Relaxed structures from a DFT study of the asymmetric 96° grain boundary (1 1 -3)/(-1 2 0) in C54 TiSi2

They can include metastable forms and reference structures, such as a clean host or a free molecule. Learned potentials proposed many of the starting structures, and made any amorphous part.

A form of the boundary (168 Si and 84 Ti atoms), relaxed in r2SCAN:
252
Lattice="7.6103 0 -0.0037 -2.051 14.1141 0.0119 3.7167 -3.964 33.2244" pbc="T T T"
Ti 0.842 4.341 0.276
Ti 0.156 9.045 0.301
Ti -0.53 13.752 0.292
Si 4.601 2.557 0.491
Si 3.923 7.267 0.493
Si 3.232 11.974 0.507
Si 0.044 1.828 1.073
Si -0.643 6.547 1.085
Si -1.319 11.244 1.076
Si 3.175 4.692 1.245
Si 3.859 -0.032 1.261
Si 2.487 9.392 1.265
Si 6.224 3.958 1.819
Si 4.847 13.368 1.848
Si 5.546 8.654 1.854
Ti 2.372 2.178 2.036
Ti 1.698 6.882 2.064
Ti 1.005 11.591 2.06
Ti 5.413 1.449 2.64
Ti 4.742 6.156 2.633
Ti 4.038 10.869 2.643
Si 1.566 -0.318 2.838
Si 0.889 4.382 2.817
Si 0.205 9.082 2.84
Si 3.937 3.664 3.376
Si 3.272 8.359 3.409
Si 2.548 13.07 3.47
Si 0.133 1.818 3.571
Si -0.515 6.463 3.612
Si -1.234 11.219 3.565
Si 3.204 1.06 4.184
Si 2.524 5.755 4.237
Si 1.83 10.471 4.207
Ti 6.266 4.002 4.35
Ti 5.602 8.682 4.414
Ti 4.892 13.411 4.39
Ti 1.711 3.266 4.929
Ti 1.049 7.957 4.946
Ti 0.313 12.682 4.991
Si 5.465 1.483 5.207
Si 4.816 6.176 5.189
Si 4.059 10.93 5.198
Si 0.946 0.78 5.703
Si -0.437 10.209 5.692
Si 0.28 5.422 5.774
Si 4.1 3.614 5.877
Si 3.361 8.328 5.938
Si 2.647 12.974 6.152
Si 5.76 12.234 6.433
Si 7.023 2.919 6.508
Si 6.557 7.482 6.541
Ti 3.315 1.178 6.742
Ti 1.899 10.489 6.795
Ti 2.644 5.751 6.852
Ti 4.989 9.735 7.233
Ti 6.407 0.378 7.302
Ti 5.756 5.138 7.326
Si 1.65 3.214 7.399
Si 1.156 8.004 7.458
Si 0.444 12.907 7.506
Si 4.404 7.336 7.906
Si -0.286 9.773 8.041
Si 1.126 0.959 8.187
Si 3.994 3.654 8.357
Si 5.104 12.072 8.693
Si 4.814 1.501 8.96
Ti 7.09 2.825 9.044
Si 3.363 10.473 8.982
Ti 2.561 13.003 9.004
Ti 6.628 7.69 9.246
Si 0.983 11.162 9.268
Si 1.856 4.431 9.429
Si 1.718 6.935 9.498
Si 7.049 5.291 9.641
Si 6.751 0.109 9.892
Ti 4.064 5.894 9.934
Ti 1.525 -0.92 10.026
Si 4.38 8.561 10.191
Si 1.437 1.591 10.474
Ti 6.314 10.323 10.462
Si 3.585 0.494 10.744
Ti 3.586 3.061 10.891
Si 0.846 9.032 10.967
Si 5.88 2.126 11.302
Si 5.628 4.549 11.464
Ti 3.175 10.581 11.504
Ti 8.102 3.618 11.613
Si 0.839 11.655 11.565
Si 5.312 -0.942 11.728
Si 0.346 6.16 11.811
Si 2.644 5.084 12.144
Ti 2.62 7.639 12.082
Si 5.465 12.117 12.064
Ti 7.477 0.552 12.342
Si 4.985 6.691 12.47
Si 2.194 -0.391 12.646
Si 4.858 9.153 12.748
Si 2.064 2.08 12.976
Ti 7.137 8.109 13.099
Ti 4.401 1.029 13.166
Si 4.302 3.571 13.424
Si 7.076 10.619 13.354
Si 1.75 9.567 13.606
Si 6.604 2.542 13.762
Ti 6.502 5.105 13.862
Ti 1.695 12.131 13.918
Si 4.025 11.146 14.075
Si 1.245 4.11 14.156
Si 1.119 6.613 14.408
Si 5.963 -0.479 14.469
Ti 8.291 -1.486 14.649
Ti 3.45 5.596 14.678
Si 3.395 8.129 14.835
Si 8.229 1.058 14.95
Si 5.655 7.099 15.182
Si 2.902 0.028 15.267
Ti 5.594 9.63 15.395
Ti 2.815 2.571 15.485
Si 0.32 8.64 15.649
Si 5.158 1.567 15.733
Si 5.034 4.072 16.008
Si 0.201 11.129 15.987
Ti 2.536 10.126 16.174
Ti 7.365 3.059 16.28
Si 7.303 5.606 16.427
Si 4.514 -1.45 16.477
Si 1.956 4.57 16.803
Si 4.745 11.625 16.752
Ti 1.894 7.116 16.949
Ti 6.723 0.05 17.055
Si 9.059 -0.953 17.242
Si 4.226 6.104 17.221
Si 4.102 8.609 17.496
Si 8.94 1.536 17.58
Ti 6.445 7.604 17.744
Ti 3.665 0.546 17.834
Si 3.605 3.077 18.047
Si 6.358 10.148 17.963
Si 1.031 9.118 18.28
Si 5.865 2.047 18.394
Ti 5.809 4.58 18.551
Ti 0.969 11.661 18.58
Si 8.141 3.562 18.821
Si 3.296 10.655 18.76
Si 8.015 6.066 19.073
Si 5.235 -0.971 19.154
Ti 7.565 -1.955 19.311
Ti 2.758 5.07 19.368
Si 2.655 7.634 19.468
Si 7.51 0.608 19.623
Si 4.958 6.605 19.805
Si 2.183 -0.443 19.876
Ti 2.122 2.067 20.131
Ti 4.859 9.147 20.064
Si 7.196 8.096 20.253
Si 4.401 1.023 20.481
Si 7.066 10.567 20.583
Si 4.275 3.484 20.76
Ti 1.782 9.623 20.888
Ti 6.64 2.537 21.147
Si 6.616 5.092 21.085
Si 3.795 -1.941 21.165
Si 8.913 4.016 21.418
Si 3.948 11.118 21.501
Ti 1.158 6.557 21.617
Si 8.421 -1.479 21.664
Ti 6.084 -0.405 21.725
Si 3.631 5.627 21.765
Si 3.38 8.049 21.927
Si 8.413 1.144 22.262
Ti 5.674 7.114 22.338
Si 5.675 9.682 22.485
Ti 2.945 -0.147 22.768
Si 7.823 8.584 22.756
Si 4.88 1.615 23.038
Ti 7.735 11.096 23.203
Ti 5.195 4.282 23.296
Si 2.509 10.067 23.338
Si 2.21 4.885 23.589
Si 7.541 3.24 23.731
Si 7.403 5.745 23.8
Si 8.276 -0.986 23.962
Ti 2.632 2.485 23.984
Ti 6.698 -2.827 24.226
Si 5.897 -0.297 24.248
Ti 2.169 7.351 24.185
Si 4.446 8.675 24.269
Si 4.156 -1.896 24.537
Si 5.266 6.522 24.873
Si 8.134 9.217 25.042
Si 9.545 0.402 25.188
Si 4.855 2.84 25.323
Si 8.816 -2.731 25.723
Si 8.103 2.172 25.771
Si 7.61 6.961 25.83
Ti 3.504 5.038 25.903
Ti 2.852 9.798 25.927
Ti 4.27 0.441 25.996
Ti 7.361 -0.313 26.434
Ti 6.615 4.424 26.377
Ti 5.945 8.997 26.487
Si 2.703 2.693 26.689
Si 2.237 7.257 26.721
Si 3.5 -2.058 26.797
Si 6.613 -2.798 27.078
Si 5.899 1.847 27.291
Si 5.16 6.562 27.352
Si 9.697 -0.033 27.538
Si 8.979 4.754 27.455
Si 8.313 9.396 27.526
Si 5.2 -0.754 28.032
Si 4.443 3.999 28.041
Si 3.795 8.693 28.023
Ti 8.947 -2.506 28.238
Ti 8.211 2.219 28.283
Ti 7.548 6.91 28.3
Ti 4.368 -3.235 28.839
Ti 3.657 1.494 28.815
Ti 2.994 6.174 28.879
Si 7.43 -0.296 29.022
Si 6.736 4.421 28.993
Si 6.056 9.115 29.045
Si 9.774 3.713 29.617
Si 10.493 -1.043 29.665
Si 9.127 8.357 29.658
Si 6.711 -2.894 29.759
Si 5.987 1.816 29.82
Si 5.322 6.512 29.853
Si 9.744 -3.621 30.38
Si 9.055 1.094 30.389
Si 8.371 5.793 30.413
Ti 5.222 -0.694 30.586
Ti 4.517 4.02 30.596
Ti 3.847 8.726 30.589
Ti 8.255 -1.415 31.169
Ti 7.562 3.294 31.165
Ti 6.888 7.998 31.193
Si 4.412 -3.192 31.382
Si 3.714 1.521 31.376
Si 3.036 6.217 31.41
Si 6.772 0.784 31.964
Si 6.084 5.483 31.984
Si 5.4 10.208 31.968
Si 9.902 3.628 32.145
Si 10.579 -1.068 32.153
Si 9.215 8.347 32.156
Si 6.027 -1.798 32.722
Si 5.337 2.909 32.736
Si 4.659 7.619 32.738
Ti 9.79 -3.577 32.937
Ti 9.104 1.131 32.928
Ti 8.418 5.834 32.953

A form of the boundary (168 Si and 84 Ti atoms), relaxed in r2SCAN:
252
Lattice="7.6103 0 -0.001 -2.051 14.1141 0.0045 3.4205 -4.0691 33.2544" pbc="T T T"
Ti 0.838 4.34 0.276
Ti 0.16 9.047 0.307
Ti -0.53 13.755 0.288
Si 4.599 2.553 0.489
Si 3.92 7.27 0.495
Si 3.237 11.976 0.51
Si 0.04 1.833 1.072
Si -0.638 6.537 1.07
Si -1.324 11.248 1.091
Si 3.173 4.685 1.237
Si 3.863 -0.035 1.263
Si 2.493 9.395 1.272
Si 6.217 3.956 1.816
Si 5.544 8.66 1.858
Si 4.846 13.369 1.857
Ti 2.367 2.176 2.036
Ti 1.699 6.886 2.058
Ti 1.006 11.596 2.059
Ti 5.411 1.45 2.646
Ti 4.737 6.154 2.622
Ti 4.047 10.872 2.653
Si 1.562 -0.324 2.827
Si 0.884 4.388 2.815
Si 0.208 9.092 2.854
Si 3.929 3.661 3.379
Si 3.272 8.36 3.42
Si 2.556 13.072 3.469
Si 0.128 1.808 3.58
Si -0.535 6.526 3.565
Si -1.227 11.198 3.6
Si 3.201 1.05 4.184
Si 2.555 5.756 4.205
Si 1.835 10.477 4.195
Ti 6.254 3.996 4.346
Ti 5.603 8.699 4.416
Ti 4.901 13.394 4.41
Ti 1.71 3.27 4.928
Ti 1.046 7.974 4.978
Ti 0.319 12.683 4.956
Si 5.466 1.464 5.224
Si 4.831 6.201 5.176
Si 4.075 10.913 5.219
Si 0.292 5.427 5.611
Si 0.96 0.756 5.698
Si -0.434 10.204 5.792
Si 4.091 3.579 5.878
Si 3.383 8.328 5.948
Si 2.626 12.946 6.178
Si 7.025 2.903 6.491
Si 5.747 12.233 6.509
Si 6.536 7.587 6.557
Ti 3.314 1.132 6.749
Ti 1.93 10.487 6.743
Ti 2.646 5.755 6.812
Ti 5.683 5.122 7.319
Ti 5.043 9.725 7.287
Ti 6.397 0.329 7.355
Si 1.702 3.149 7.403
Si 1.178 8.175 7.549
Si 0.45 12.705 7.452
Si 0.367 5.842 7.935
Si 4.397 7.341 7.924
Si 1.127 0.93 8.144
Si -0.164 10.174 8.277
Si 3.929 3.628 8.383
Si 4.89 11.967 8.732
Si 4.766 1.429 8.996
Ti 7.154 2.832 8.995
Si 3.209 10.321 8.976
Ti 2.343 12.775 9.115
Ti 6.699 7.736 9.275
Si 1.811 4.483 9.433
Si 1.828 7.185 9.639
Si 6.653 5.236 9.843
Ti 1.353 -1.004 9.899
Si 6.55 -0.051 9.949
Ti 4.022 5.849 9.948
Si 4.323 8.468 10.215
Si 1.3 1.493 10.491
Ti 6.135 10.238 10.56
Si 3.434 0.403 10.736
Ti 3.423 2.956 10.931
Si 0.759 9.095 11.053
Si 5.761 2.056 11.25
Si 0.813 11.567 11.203
Ti 3.078 10.504 11.524
Ti 7.947 3.562 11.599
Si 5.38 4.423 11.615
Si 5.14 -1.047 11.784
Si 0.252 6.102 11.825
Si 2.517 5.025 12.142
Si 5.324 12.058 12.077
Ti 2.501 7.585 12.197
Ti 7.319 0.475 12.355
Si 4.847 6.639 12.54
Si 2.021 -0.549 12.6
Si 4.744 9.097 12.782
Si 1.883 1.958 12.987
Ti 7.02 8.062 13.11
Ti 4.243 0.948 13.169
Si 6.976 10.601 13.287
Si 4.114 3.468 13.487
Si 1.614 9.538 13.632
Si 6.441 2.473 13.756
Ti 6.363 5.042 13.892
Ti 1.55 12.07 13.888
Si 3.884 11.086 14.104
Si 1.1 4.035 14.158
Si 0.978 6.55 14.433
Si 5.816 -0.546 14.477
Ti 8.15 -1.55 14.659
Ti 3.307 5.54 14.697
Si 3.257 8.08 14.858
Si 8.072 0.988 14.956
Si 5.523 7.05 15.201
Si 2.745 -0.049 15.262
Ti 5.47 9.58 15.411
Ti 2.654 2.496 15.501
Si 4.997 1.493 15.743
Si 0.198 8.586 15.656
Si 4.885 4.007 16.025
Si 0.069 11.076 15.99
Ti 2.403 10.073 16.197
Ti 7.216 2.996 16.283
Si 7.159 5.543 16.449
Si 4.367 -1.511 16.485
Si 1.816 4.511 16.807
Si 4.609 11.566 16.771
Ti 1.759 7.059 16.973
Ti 6.572 -0.018 17.059
Si 4.091 6.048 17.231
Si 8.906 -1.021 17.266
Si 3.978 8.562 17.513
Si 8.777 1.469 17.6
Ti 3.506 0.475 17.845
Ti 6.322 7.559 17.755
Si 6.231 10.104 17.994
Si 3.452 3.005 18.056
Si 0.903 9.067 18.3
Si 5.719 1.975 18.398
Ti 5.668 4.515 18.559
Ti 0.825 11.605 18.597
Si 7.998 3.505 18.823
Si 3.159 10.601 18.779
Si 7.876 6.02 19.098
Si 5.091 -1.031 19.153
Ti 7.425 -2.015 19.368
Ti 2.612 5.013 19.364
Si 2.534 7.582 19.5
Si 7.362 0.517 19.624
Si 4.861 6.587 19.769
Si 1.999 -0.546 19.969
Ti 1.956 1.993 20.146
Ti 4.732 9.107 20.087
Si 7.092 8.097 20.269
Si 4.231 0.958 20.474
Si 4.128 3.416 20.717
Si 6.954 10.604 20.656
Ti 1.656 9.58 20.901
Ti 6.475 2.47 21.059
Si 6.459 5.03 21.114
Si 3.651 -2.003 21.179
Si 8.723 3.953 21.431
Si 3.835 11.102 21.472
Si 3.595 5.632 21.641
Ti 5.897 -0.449 21.732
Ti 1.028 6.493 21.657
Si 3.214 7.999 22.006
Si 8.162 -1.512 22.053
Si 8.217 0.96 22.203
Ti 5.552 7.099 22.325
Si 5.541 9.652 22.52
Ti 2.841 -0.184 22.696
Si 7.675 8.562 22.765
Si 4.652 1.587 23.041
Ti 4.954 4.206 23.308
Si 2.425 10.106 23.307
Si 2.322 4.819 23.413
Ti 7.623 11.059 23.357
Si 7.147 2.87 23.617
Si 7.165 5.571 23.823
Ti 2.276 2.319 23.981
Ti 6.632 -2.72 24.141
Si 5.766 -0.266 24.28
Ti 1.821 7.223 24.261
Si 4.209 8.626 24.26
Si 4.086 -1.912 24.524
Si 5.047 6.427 24.873
Si 9.139 -0.119 24.979
Si 7.848 9.125 25.112
Si 4.579 2.714 25.332
Si 8.608 4.213 25.321
Si 7.798 1.88 25.707
Si 8.526 -2.65 25.804
Ti 3.292 4.932 25.937
Si 7.273 6.906 25.853
Ti 2.579 9.726 25.901
Ti 3.933 0.33 25.969
Ti 6.329 4.3 26.444
Ti 7.045 -0.432 26.513
Ti 5.661 8.923 26.507
Si 3.228 -2.178 26.747
Si 2.44 2.468 26.699
Si 1.95 7.152 26.765
Si 6.349 -2.891 27.078
Si 5.592 1.727 27.309
Si 4.885 6.476 27.378
Si 9.41 -0.149 27.464
Si 8.683 4.628 27.645
Si 8.015 9.299 27.558
Si 4.9 -0.858 28.037
Si 3.51 8.591 28.032
Si 4.144 3.854 28.08
Ti 8.657 -2.628 28.3
Ti 7.929 2.081 28.278
Ti 7.265 6.785 28.328
Ti 4.075 -3.339 28.846
Ti 3.372 1.356 28.84
Ti 2.721 6.059 28.91
Si 7.141 -0.422 29.061
Si 6.421 4.299 29.051
Si 5.775 9.005 29.072
Si 10.202 -1.143 29.657
Si 9.51 3.529 29.692
Si 8.847 8.247 29.676
Si 6.419 -3.017 29.787
Si 5.703 1.695 29.836
Si 5.047 6.394 29.877
Si 8.767 0.963 30.402
Si 8.091 5.667 30.442
Si 7.413 10.379 30.429
Ti 4.928 -0.817 30.603
Ti 4.238 3.901 30.634
Ti 3.564 8.605 30.61
Ti 7.97 -1.541 31.197
Ti 7.277 3.169 31.198
Ti 6.608 7.879 31.22
Si 4.129 -3.314 31.399
Si 3.431 1.395 31.398
Si 2.758 6.099 31.44
Si 6.483 0.66 31.984
Si 5.802 5.37 32.019
Si 5.112 10.09 31.993
Si 10.299 -1.193 32.165
Si 9.614 3.518 32.186
Si 8.936 8.222 32.184
Si 5.738 -1.921 32.746
Si 5.055 2.785 32.761
Si 4.376 7.502 32.767
Ti 8.816 1.008 32.949
Ti 9.506 -3.7 32.968
Ti 8.137 5.715 32.98

A form of the boundary (156 Si and 78 Ti atoms), relaxed in r2SCAN:
234
Lattice="7.6103 0 0.0002 -2.051 14.1141 0.0132 -1.2551 3.6645 30.8933" pbc="T T T"
Si 1.23 3.751 0.115
Si 0.54 8.49 0.072
Si -0.141 13.185 0.087
Si 2.908 12.461 0.641
Si 4.271 3.043 0.696
Si 3.591 7.758 0.652
Ti 0.423 1.267 0.891
Ti -0.257 5.97 0.887
Ti -0.944 10.676 0.878
Ti 2.103 9.961 1.444
Ti 3.456 0.542 1.494
Ti 2.789 5.241 1.489
Si 6.552 3.47 1.674
Si 5.868 8.189 1.654
Si 5.187 12.87 1.671
Si 1.321 7.459 2.207
Si 0.591 12.152 2.243
Si 1.973 2.738 2.314
Si 5.8 0.886 2.41
Si 5.117 5.605 2.421
Si 4.45 10.315 2.411
Si 0.585 4.846 3.031
Si -0.089 9.559 3.021
Si -0.817 14.268 3.04
Ti 4.322 3.081 3.247
Ti 3.645 7.814 3.197
Ti 2.916 12.508 3.166
Ti -0.261 2.353 3.813
Ti -0.888 7.049 3.757
Ti -1.619 11.763 3.85
Si 2.172 9.99 3.987
Si 3.466 0.592 4.058
Si 2.843 5.273 4.055
Si 5.94 4.575 4.547
Si 5.371 9.154 4.455
Si 4.509 13.96 4.581
Si 1.492 7.382 4.708
Si 0.68 12.117 4.81
Si 2.067 2.648 4.998
Si 3.705 11.432 5.218
Si 5.192 1.871 5.292
Si 4.445 6.691 5.342
Ti 0.695 4.963 5.599
Ti -0.745 14.31 5.616
Ti 0.064 9.52 5.658
Ti 3.802 4.154 6.137
Ti 3.217 8.953 6.09
Ti 2.388 13.508 6.13
Si -0.153 2.602 6.299
Si -0.922 7.041 6.258
Si 5.435 10.443 6.442
Si 1.882 11.048 6.676
Si 4.901 12.978 6.847
Si 6.086 4.81 7.036
Si 1.471 7.447 7.16
Ti -0.34 11.926 7.472
Si 4.553 1.676 7.575
Si 2.242 5.27 7.781
Si 0.614 14.331 7.812
Si -1.904 14.929 7.818
Ti 1.973 2.631 7.907
Ti 4.424 6.756 7.881
Si -0.577 8.46 8.195
Si 4.445 9.337 8.455
Si 4.195 3.885 8.702
Ti 6.592 2.883 8.829
Ti 1.721 9.696 8.759
Si 1.782 12.385 8.881
Si 6.483 5.408 9.285
Ti 3.815 13.995 9.322
Si 3.875 11.406 9.517
Si 1.034 4.309 9.584
Ti 1.092 6.867 9.688
Si -1.494 12.921 9.76
Si 3.395 5.91 10.124
Si 0.51 1.328 10.196
Si 3.176 8.313 10.296
Ti 5.64 7.472 10.385
Ti 0.765 14.404 10.368
Si 2.795 2.859 10.568
Si 5.664 9.994 10.682
Si 5.03 1.776 10.878
Si 0.244 8.94 10.897
Ti 0.167 11.486 11.029
Ti 4.973 4.332 11.173
Si 2.488 10.466 11.393
Si -0.322 3.356 11.462
Si 2.37 12.949 11.662
Si -0.44 5.872 11.78
Ti 4.684 11.926 11.909
Ti 1.901 4.837 11.984
Si 4.621 14.458 12.15
Si 1.817 7.374 12.25
Si -0.715 13.416 12.44
Si 4.127 6.349 12.571
Ti 1.267 1.835 12.733
Ti 4.045 8.907 12.697
Si 1.554 14.969 12.931
Si -1.219 7.916 12.962
Si 3.483 3.336 13.291
Si -1.35 10.418 13.256
Ti 5.813 2.325 13.478
Ti 0.977 9.407 13.505
Si 0.905 11.946 13.688
Si 5.749 4.867 13.765
Si 3.185 10.909 14.031
Si 0.417 3.836 14.085
Ti 3.122 13.447 14.246
Ti 0.331 6.381 14.304
Si 5.457 12.45 14.482
Si 2.674 5.378 14.552
Si 2.555 7.885 14.839
Si -2.275 14.943 14.812
Ti 0.059 13.945 15.023
Ti 4.889 6.877 15.088
Si 2.036 2.365 15.302
Si 4.821 9.423 15.266
Si -0.517 8.385 15.624
Si 2.269 15.443 15.588
Ti -0.584 10.93 15.802
Ti 4.246 3.862 15.867
Si 6.58 2.865 16.078
Si 1.75 9.923 16.051
Si 1.631 12.429 16.338
Si -1.152 5.357 16.408
Ti 1.183 4.361 16.644
Ti 3.974 11.427 16.586
Si 3.888 13.972 16.805
Si 1.12 6.899 16.859
Si -1.444 12.94 17.125
Si 3.4 5.861 17.202
Ti 3.327 8.401 17.385
Ti -1.508 15.483 17.412
Si 5.655 7.389 17.634
Si 0.822 14.472 17.599
Si 5.523 9.891 17.928
Si 2.751 2.838 17.959
Ti 0.26 8.901 18.193
Ti 3.038 15.973 18.157
Si 0.177 11.459 18.319
Si 5.02 4.392 18.45
Si 2.488 10.433 18.64
Si -0.316 3.35 18.74
Ti 2.404 12.97 18.906
Ti -0.38 5.881 18.98
Si 4.745 11.936 19.11
Si 1.935 4.859 19.228
Si 4.627 14.452 19.428
Si 1.817 7.341 19.497
Ti -0.668 13.475 19.716
Ti 4.138 6.321 19.861
Si 4.06 8.867 19.993
Si -0.725 16.031 20.012
Si -1.359 7.813 20.207
Si 1.51 14.949 20.322
Ti 3.54 3.404 20.522
Ti -1.335 10.336 20.505
Si 1.129 9.495 20.593
Si 3.794 16.48 20.694
Si 0.91 11.898 20.766
Si 5.799 4.886 21.13
Ti 3.212 10.94 21.201
Si 3.271 13.498 21.305
Si 0.43 6.401 21.373
Ti 0.49 3.812 21.568
Si -2.178 12.4 21.605
Si 2.523 5.422 22.009
Ti 2.584 8.112 22.131
Ti -2.287 14.925 22.061
Si 0.11 13.923 22.188
Si -0.14 8.47 22.435
Si 4.882 9.347 22.695
Ti -0.119 11.052 23.009
Ti 2.332 15.176 22.983
Si 6.209 2.879 23.072
Si 3.691 3.476 23.077
Si 2.063 12.538 23.109
Si -0.248 16.132 23.315
Ti 4.645 5.881 23.417
Si 2.834 10.36 23.73
Si -1.781 12.997 23.854
Si -0.596 4.83 24.043
Si 2.422 6.76 24.214
Si -1.13 7.365 24.448
Si 5.227 10.767 24.631
Si 4.458 15.206 24.591
Ti 1.917 4.3 24.76
Ti 1.088 8.854 24.8
Ti 0.503 13.654 24.753
Ti 4.241 8.288 25.232
Ti 5.05 3.497 25.274
Ti 3.61 12.845 25.291
Si -0.14 11.116 25.548
Si -0.887 15.936 25.598
Si 0.599 6.375 25.671
Si 2.238 15.159 25.892
Si 3.625 5.691 26.079
Si 2.813 10.425 26.182
Si -0.204 3.847 26.309
Si -1.635 13.232 26.343
Si -1.066 8.654 26.435
Si 1.462 12.534 26.835
Si 0.838 17.216 26.832
Si 2.132 7.817 26.903
Ti 5.924 6.045 27.04
Ti 5.193 10.759 27.133
Ti 4.565 15.455 27.077
Ti -0.017 14.727 27.643
Ti 1.389 5.3 27.724
Ti 0.659 9.994 27.693
Si 5.121 3.539 27.85
Si 4.393 8.249 27.868
Si 3.72 12.962 27.859
Si -0.145 7.492 28.479
Si -0.812 12.203 28.469
Si -1.496 16.922 28.479
Si 3.713 5.656 28.647
Si 2.331 15.07 28.576
Si 2.984 10.348 28.683
Si -0.882 4.937 29.219
Si -1.563 9.619 29.236
Si -2.247 14.337 29.216
Ti 2.201 7.846 29.446
Ti 1.516 12.566 29.401
Ti 0.849 17.266 29.396
Ti 5.249 7.131 30.012
Ti 4.561 11.838 30.003
Ti 3.882 16.541 29.999
Si 1.397 5.346 30.249
Si 0.714 10.05 30.238
Si 0.034 14.765 30.194
Si 4.446 4.622 30.803
Si 3.765 9.318 30.818
Si 3.075 14.057 30.775
